Relaxed surfaces of TlAlSi2P4 (P-42m)

Miller indices refer to the conventional cell with roughly a = 5.5 Å, c = 7.2 Å. A slab's termination, or an adsorbate's site, needn't be the most stable one. Unless it was free, the lattice is the bulk crystal's, which may come from another functional.

A (001) slab (4 Al, 16 P, 8 Si and 4 Tl atoms), relaxed in r2SCAN+rVV10:
32
Lattice="7.5182 0 0 0 7.5182 0 0 0 29.7929" pbc="T T F"
Tl 3.759 0 7.588
P 0 1.924 9.657
P 3.759 1.926 9.734
P 0 5.594 9.657
P 3.759 5.592 9.734
Al 0 0 10.936
Si 1.841 1.883 11.061
Si 5.677 1.883 11.061
Al 3.759 3.759 11.136
Si 1.841 5.635 11.061
Si 5.677 5.635 11.061
P 1.817 0 12.4
P 5.701 0 12.4
P 1.871 3.759 12.433
P 5.647 3.759 12.433
Tl 3.759 0 14.801
Tl 0 3.759 14.992
P 0 1.817 17.393
P 3.759 1.871 17.36
P 3.759 5.647 17.36
P 0 5.701 17.393
Si 1.883 1.841 18.732
Si 5.635 1.841 18.732
Al 3.759 3.759 18.657
Si 1.883 5.677 18.732
Si 5.635 5.677 18.732
Al 0 0 18.857
P 1.924 0 20.136
P 5.594 0 20.136
P 1.926 3.759 20.059
P 5.592 3.759 20.059
Tl 0 3.759 22.205

A (001) slab (6 Al, 24 P, 12 Si and 6 Tl atoms), relaxed in r2SCAN+rVV10 with the first 18 atoms held:
48
Lattice="7.5182 0 0 0 7.5182 0 0 0 37.4894" pbc="T T F"
Tl 3.759 0 14.896
Tl 0 3.759 14.896
P 0 1.865 17.385
P 3.759 1.894 17.385
P 3.759 5.624 17.385
P 0 5.653 17.385
Al 0 0 18.745
Si 1.88 1.88 18.745
Si 5.639 1.88 18.745
Al 3.759 3.759 18.745
Si 1.88 5.639 18.745
Si 5.639 5.639 18.745
P 1.865 0 20.104
P 5.653 0 20.104
P 1.894 3.759 20.104
P 5.624 3.759 20.104
Tl 3.759 0 22.593
Tl 0 3.759 22.593
Tl 3.759 0 7.571
P 0 1.913 9.67
P 3.759 1.91 9.735
P 0 5.605 9.67
P 3.759 5.609 9.735
Al 0 0 10.97
Si 1.842 1.877 11.068
Si 5.676 1.877 11.068
Al 3.759 3.759 11.104
Si 1.842 5.641 11.068
Si 5.676 5.641 11.068
P 1.831 0 12.417
P 5.687 0 12.417
P 1.889 3.759 12.428
P 5.63 3.759 12.428
P 0 1.831 25.073
P 3.759 1.889 25.062
P 3.759 5.63 25.062
P 0 5.687 25.073
Si 1.877 1.842 26.422
Si 5.641 1.842 26.422
Al 3.759 3.759 26.385
Si 1.877 5.676 26.422
Si 5.641 5.676 26.422
Al 0 0 26.519
P 1.913 0 27.819
P 5.605 0 27.819
P 1.91 3.759 27.755
P 5.609 3.759 27.755
Tl 0 3.759 29.918
